Relaxed structures: Fm-3m MgS(100) on C2/c BiVO4(010)

2 cells of MgS(100) on 1 of BiVO4(010), with [010] along [001]; the film is strained by −1.2% and −1.4% in the plane and +1.0% along its normal. The learned potential PET-MAD placed the film on the substrate, for up to three pairs of terminations. DFT then relaxed up to 6 Å on each side of the interface, with the rest of the substrate held and the rest of the film rigid, and the same atoms of each slab alone.

The interface (8 Bi, 14 Mg, 32 O, 14 S and 8 V atoms), relaxed in r2SCAN+rVV10:
76
Lattice="5.1104 0 0 0.0016 5.1177 0 0 0 53.76" pbc="T T F"
O 2.406 1.825 7.011
O 0.123 3.327 7.04
V 1.275 2.559 7.966
Bi 3.843 5.098 7.997
O 0.452 1.229 8.852
O 2.111 3.873 8.863
O 3.075 1.259 9.809
O 4.592 3.86 9.809
Bi 1.28 0.001 10.712
V 3.83 2.558 10.708
O 5.068 1.871 11.649
O 2.597 3.245 11.653
O 2.556 0.724 12.74
O 0.001 4.394 12.74
V 3.833 0 13.656
Bi 1.278 2.559 13.661
O 4.546 1.271 14.578
O 3.121 3.847 14.578
O 1.991 1.271 15.646
O 0.566 3.847 15.646
V 1.278 0 16.568
Bi 3.834 2.559 16.563
O 0.001 0.724 17.484
O 2.556 4.394 17.484
O 2.555 1.835 18.522
O 0.001 3.282 18.522
Bi 3.833 0 19.443
V 1.278 2.559 19.438
O 0.565 1.288 20.36
O 1.992 3.83 20.36
O 3.12 1.288 21.428
O 4.547 3.829 21.428
Bi 1.278 0 22.345
V 3.834 2.559 22.35
O 0 1.835 23.266
O 2.557 3.282 23.266
O 2.588 0.705 24.333
O 5.078 4.409 24.333
Bi 1.275 2.561 25.243
V 3.834 5.117 25.279
O 4.582 1.294 26.167
O 3.073 3.831 26.171
O 0.443 3.87 27.129
O 2.101 1.259 27.15
V 1.268 0 28.028
Bi 3.828 2.563 28.094
O 0.129 0.85 28.96
O 2.392 4.244 28.962
Mg 0.033 1.157 31.028
S 2.59 1.381 30.959
S 5.034 3.711 30.956
Mg 2.48 3.933 31.029
S 5.107 1.23 33.607
Mg 2.555 1.308 33.582
Mg 5.066 3.782 33.583
S 2.514 3.86 33.608
S 2.531 1.265 36.217
Mg 5.086 1.265 36.217
Mg 2.532 3.823 36.217
S 5.087 3.823 36.217
Mg 2.531 1.265 38.833
S 5.086 1.265 38.833
S 2.532 3.823 38.833
Mg 5.087 3.823 38.833
S 2.531 1.265 41.448
Mg 5.086 1.265 41.448
Mg 2.532 3.823 41.448
S 5.087 3.823 41.448
S 5.086 1.262 44.03
S 2.532 3.821 44.03
Mg 2.531 1.263 44.115
Mg 5.087 3.822 44.115
Mg 5.085 1.263 46.553
Mg 2.531 3.822 46.553
S 2.531 1.262 46.742
S 5.087 3.82 46.742

The strained slab of Fm-3m MgS(100) alone (14 Mg and 14 S atoms), relaxed in r2SCAN+rVV10:
28
Lattice="5.1104 0 0 0.0016 5.1177 0 0 0 30.24" pbc="T T F"
S 2.56 1.277 7.196
S 0.005 3.835 7.196
Mg 0.004 1.277 7.39
Mg 2.56 3.836 7.39
Mg 2.56 1.278 9.841
Mg 0.006 3.837 9.841
S 0.005 1.278 9.907
S 2.561 3.837 9.907
Mg 0.005 1.282 12.504
S 2.561 1.282 12.504
S 0.006 3.841 12.504
Mg 2.561 3.841 12.504
S 0.005 1.282 15.12
Mg 2.561 1.282 15.12
Mg 0.006 3.841 15.12
S 2.561 3.841 15.12
Mg 0.005 1.282 17.735
S 2.561 1.282 17.735
S 0.006 3.841 17.735
Mg 2.561 3.841 17.735
S 0.005 1.279 20.318
S 2.561 3.838 20.318
Mg 2.561 1.28 20.402
Mg 0.006 3.839 20.402
Mg 0.004 1.28 22.84
Mg 2.56 3.839 22.84
S 2.56 1.279 23.03
S 0.006 3.837 23.03

The interface (8 Bi, 14 Mg, 32 O, 14 S and 8 V atoms), relaxed in r2SCAN+rVV10:
76
Lattice="5.1104 0 0 0.0016 5.1177 0 0 0 53.76" pbc="T T F"
O 2.017 1.145 7.02
O 0.517 3.979 7.024
V 1.276 0.001 7.962
Bi 3.841 2.563 7.995
O 2.606 4.291 8.848
O 5.075 0.831 8.868
O 2.585 1.801 9.807
O 5.09 3.321 9.8
V 1.279 2.558 10.703
Bi 3.837 5.117 10.705
O 0.594 1.327 11.649
O 1.96 3.794 11.643
O 3.12 1.288 12.751
O 4.547 3.829 12.751
Bi 1.278 0 13.667
V 3.834 2.559 13.672
O 0 1.835 14.588
O 2.557 3.282 14.588
O 2.556 0.724 15.627
O 0.001 4.394 15.627
V 3.833 0 16.543
Bi 1.278 2.559 16.548
O 4.546 1.271 17.465
O 3.121 3.847 17.465
O 1.991 1.271 18.533
O 0.566 3.847 18.533
Bi 3.834 2.559 19.45
V 1.278 0 19.454
O 0.001 0.724 20.37
O 2.556 4.394 20.37
O 2.555 1.835 21.409
O 0.001 3.282 21.409
Bi 3.833 0 22.33
V 1.278 2.559 22.325
O 0.565 1.288 23.247
O 1.992 3.83 23.247
O 3.132 1.316 24.332
O 4.535 3.801 24.332
Bi 1.278 0 25.24
V 3.834 2.559 25.278
O 0.015 1.799 26.168
O 2.542 3.318 26.168
O 2.58 0.831 27.131
O 5.088 4.286 27.13
V 3.833 0 28.02
Bi 1.279 2.559 28.085
O 4.694 1.129 28.953
O 2.975 3.988 28.953
Mg 5.004 1.223 31.022
S 2.443 1.335 30.951
S 0.117 3.781 30.95
Mg 2.667 3.893 31.022
Mg 2.516 1.302 33.576
S 5.077 1.259 33.6
Mg 0.045 3.815 33.576
S 2.594 3.857 33.6
Mg 0.003 1.279 36.21
S 2.558 1.279 36.21
S 0.004 3.838 36.21
Mg 2.559 3.838 36.21
S 0.003 1.279 38.825
Mg 2.558 1.279 38.825
Mg 0.004 3.838 38.825
S 2.559 3.838 38.825
Mg 0.003 1.279 41.441
S 2.558 1.279 41.441
S 0.004 3.838 41.441
Mg 2.559 3.838 41.441
S 0.003 1.276 44.023
S 2.559 3.835 44.023
Mg 2.558 1.277 44.108
Mg 0.004 3.836 44.108
Mg 0.001 1.277 46.546
Mg 2.557 3.836 46.546
S 2.558 1.276 46.735
S 0.003 3.834 46.735
